Relaxed structures: BaLaSb

In BaLaSb, a fraction x of the Sb atoms was replaced by As. Every composition used one cell of 12 atoms with 4 of these sites, and the atoms and the lattice relaxed.

BaLaSb (I4/mmm), relaxed in r2SCAN (our DFT code):
{"group": "I4/mmm", "cell": {"a": 5.001, "c": 18.554}, "sites": [["Ba", "4e", 0, 0, 0.1779], ["La", "4c", 0, 0.5, 0], ["Sb", "4e", 0, 0, 0.3739]]}

BaLaSb (started in I4/mmm), relaxed in vdW-DF3-opt2 (Quantum ESPRESSO):
{"group": "Fmmm", "cell": {"a": 6.961, "b": 6.962, "c": 18.425}, "sites": [["Ba", "8i", 0, 0, 0.1788], ["La", "8e", 0.25, 0.25, 0], ["Sb", "8i", 0, 0, 0.3734]]}

BaLaSb (I4/mmm), relaxed in r2SCAN+SOC (our DFT code):
{"group": "I4/mmm", "cell": {"a": 5.002, "c": 18.552}, "sites": [["Ba", "4e", 0, 0, 0.1778], ["La", "4c", 0, 0.5, 0], ["Sb", "4e", 0, 0, 0.3738]]}

BaLaSb (I4/mmm), relaxed in HSE06 (our DFT code):
{"group": "I4/mmm", "cell": {"a": 5.011, "c": 18.44}, "sites": [["Ba", "4e", 0, 0, 0.1782], ["La", "4c", 0, 0.5, 0], ["Sb", "4e", 0, 0, 0.3745]]}

BaLaSb (started in I4/mmm), relaxed in HSEsol (our DFT code):
{"group": "Fmmm", "cell": {"a": 6.988, "b": 6.99, "c": 18.282}, "sites": [["Ba", "8i", 0, 0, 0.321], ["La", "8e", 0.25, 0.25, 0], ["Sb", "8i", 0, 0, 0.1256]]}

BaLaSb (I4/mmm), relaxed in WC (SIESTA):
{"group": "I4/mmm", "cell": {"a": 4.863, "c": 18.798}, "sites": [["Ba", "4e", 0, 0, 0.1772], ["La", "4c", 0, 0.5, 0], ["Sb", "4e", 0, 0, 0.372]]}

Ba4La4Sb3As (Amm2), relaxed in r2SCAN+SOC (our DFT code):
{"group": "Amm2", "cell": {"a": 7.01, "b": 7.017, "c": 18.272}, "sites": [["As", "2a", 0, 0, 0.3802], ["Ba", "2a", 0, 0, 0.1861], ["Ba", "2a", 0, 0, 0.8208], ["Ba", "2b", 0.5, 0, 0.3249], ["Ba", "2b", 0.5, 0, 0.6749], ["La", "8f", 0.2392, 0.2485, 0.9973], ["Sb", "2a", 0, 0, 0.6268], ["Sb", "2b", 0.5, 0, 0.1257], ["Sb", "2b", 0.5, 0, 0.8714]]}

Ba4La4Sb3As (Amm2), relaxed in HSEsol (our DFT code):
{"group": "Amm2", "cell": {"a": 6.921, "b": 6.934, "c": 18.026}, "sites": [["As", "2a", 0, 0, 0.3808], ["Ba", "2a", 0, 0, 0.1875], ["Ba", "2a", 0, 0, 0.8193], ["Ba", "2b", 0.5, 0, 0.3245], ["Ba", "2b", 0.5, 0, 0.6752], ["La", "8f", 0.2387, 0.2472, 0.9973], ["Sb", "2a", 0, 0, 0.626], ["Sb", "2b", 0.5, 0, 0.1255], ["Sb", "2b", 0.5, 0, 0.8717]]}

Ba2La2SbAs (Cmcm), relaxed in PBEsol (our DFT code) (doubtful: it relaxed to a cell whose proportions differ from the given one's by over 8%):
{"group": "Cmcm", "cell": {"a": 6.77, "b": 17.815, "c": 6.825}, "sites": [["As", "4c", 0, 0.1307, 0.25], ["Ba", "4c", 0, 0.0645, 0.75], ["Ba", "4c", 0, 0.4266, 0.75], ["La", "8d", 0.25, 0.25, 0], ["Sb", "4c", 0, 0.3787, 0.25]]}

Ba2La2SbAs (Cmcm), relaxed in vdW-DF3-opt2 (Quantum ESPRESSO):
{"group": "Cmcm", "cell": {"a": 6.82, "b": 17.885, "c": 6.871}, "sites": [["As", "4c", 0, 0.37, 0.25], ["Ba", "4c", 0, 0.0736, 0.75], ["Ba", "4c", 0, 0.4354, 0.75], ["La", "8d", 0.25, 0.25, 0], ["Sb", "4c", 0, 0.1206, 0.25]]}

Ba2La2SbAs (Cmcm), relaxed in r2SCAN+SOC (our DFT code):
{"group": "Cmcm", "cell": {"a": 6.915, "b": 18.034, "c": 6.98}, "sites": [["As", "4c", 0, 0.3694, 0.25], ["Ba", "4c", 0, 0.0744, 0.75], ["Ba", "4c", 0, 0.4342, 0.75], ["La", "8d", 0.25, 0.25, 0], ["Sb", "4c", 0, 0.1207, 0.25]]}

Ba2La2SbAs (Cmcm), relaxed in HSE06 (our DFT code):
{"group": "Cmcm", "cell": {"a": 6.934, "b": 17.964, "c": 6.988}, "sites": [["As", "4c", 0, 0.1312, 0.25], ["Ba", "4c", 0, 0.0658, 0.75], ["Ba", "4c", 0, 0.4262, 0.75], ["La", "8d", 0.25, 0.25, 0], ["Sb", "4c", 0, 0.3788, 0.25]]}

Ba2La2SbAs (Cmcm), relaxed in HSEsol (our DFT code):
{"group": "Cmcm", "cell": {"a": 6.837, "b": 17.797, "c": 6.894}, "sites": [["As", "4c", 0, 0.369, 0.25], ["Ba", "4c", 0, 0.0734, 0.75], ["Ba", "4c", 0, 0.4352, 0.75], ["La", "8d", 0.25, 0.25, 0], ["Sb", "4c", 0, 0.1212, 0.25]]}

Ba2La2SbAs (Cmcm), relaxed in WC (SIESTA):
{"group": "Cmcm", "cell": {"a": 6.759, "b": 18.231, "c": 6.791}, "sites": [["As", "4c", 0, 0.1273, 0.25], ["Ba", "4c", 0, 0.0682, 0.75], ["Ba", "4c", 0, 0.4251, 0.75], ["La", "8d", 0.25, 0.25, 0], ["Sb", "4c", 0, 0.3806, 0.25]]}

Ba4La4SbAs3 (Amm2), relaxed in PBEsol (our DFT code) (doubtful: it relaxed to a cell whose proportions differ from the given one's by over 8%):
{"group": "Amm2", "cell": {"a": 6.718, "b": 6.707, "c": 17.576}, "sites": [["As", "2a", 0, 0, 0.3786], ["As", "2b", 0.5, 0, 0.1211], ["As", "2b", 0.5, 0, 0.8758], ["Ba", "2a", 0, 0, 0.1842], ["Ba", "2a", 0, 0, 0.8245], ["Ba", "2b", 0.5, 0, 0.3153], ["Ba", "2b", 0.5, 0, 0.6848], ["La", "8f", 0.2584, 0.2477, 0.9972], ["Sb", "2a", 0, 0, 0.6271]]}

Ba4La4SbAs3 (Amm2), relaxed in r2SCAN+SOC (our DFT code):
{"group": "Amm2", "cell": {"a": 6.862, "b": 6.872, "c": 17.77}, "sites": [["As", "2a", 0, 0, 0.3773], ["As", "2b", 0.5, 0, 0.1204], ["As", "2b", 0.5, 0, 0.8765], ["Ba", "2a", 0, 0, 0.181], ["Ba", "2a", 0, 0, 0.8273], ["Ba", "2b", 0.5, 0, 0.3142], ["Ba", "2b", 0.5, 0, 0.6852], ["La", "8f", 0.2612, 0.2472, 0.4973], ["Sb", "2a", 0, 0, 0.6289]]}

Ba4La4SbAs3 (Amm2), relaxed in HSEsol (our DFT code):
{"group": "Amm2", "cell": {"a": 6.783, "b": 6.793, "c": 17.542}, "sites": [["As", "2a", 0, 0, 0.3776], ["As", "2b", 0.5, 0, 0.1199], ["As", "2b", 0.5, 0, 0.877], ["Ba", "2a", 0, 0, 0.1814], ["Ba", "2a", 0, 0, 0.8267], ["Ba", "2b", 0.5, 0, 0.3132], ["Ba", "2b", 0.5, 0, 0.6863], ["La", "8f", 0.2611, 0.2468, 0.4973], ["Sb", "2a", 0, 0, 0.6286]]}

BaLaAs (Fmmm), relaxed in r2SCAN (our DFT code):
{"group": "Fmmm", "cell": {"a": 6.775, "b": 6.777, "c": 17.563}, "sites": [["As", "8i", 0, 0, 0.1235], ["Ba", "8i", 0, 0, 0.3178], ["La", "8e", 0.25, 0.25, 0]]}

BaLaAs (Fmmm), relaxed in PBEsol (our DFT code) (doubtful: it relaxed to a cell whose proportions differ from the given one's by over 8%):
{"group": "Fmmm", "cell": {"a": 6.624, "b": 6.627, "c": 17.356}, "sites": [["As", "8i", 0, 0, 0.1231], ["Ba", "8i", 0, 0, 0.3167], ["La", "8e", 0.25, 0.25, 0]]}

BaLaAs (Fmmm), relaxed in r2SCAN+SOC (our DFT code):
{"group": "Fmmm", "cell": {"a": 6.776, "b": 6.777, "c": 17.557}, "sites": [["As", "8i", 0, 0, 0.1235], ["Ba", "8i", 0, 0, 0.3176], ["La", "8e", 0.25, 0.25, 0]]}

BaLaAs (Fmmm), relaxed in HSE06 (our DFT code):
{"group": "Fmmm", "cell": {"a": 6.805, "b": 6.806, "c": 17.469}, "sites": [["As", "8i", 0, 0, 0.1229], ["Ba", "8i", 0, 0, 0.3175], ["La", "8e", 0.25, 0.25, 0]]}

BaLaAs (Fmmm), relaxed in HSEsol (our DFT code):
{"group": "Fmmm", "cell": {"a": 6.702, "b": 6.704, "c": 17.325}, "sites": [["As", "8i", 0, 0, 0.123], ["Ba", "8i", 0, 0, 0.3167], ["La", "8e", 0.25, 0.25, 0]]}

BaLaAs (Fmmm), relaxed in WC (SIESTA):
{"group": "Fmmm", "cell": {"a": 6.641, "b": 6.643, "c": 17.648}, "sites": [["As", "8i", 0, 0, 0.3744], ["Ba", "8i", 0, 0, 0.1809], ["La", "8e", 0.25, 0.25, 0]]}
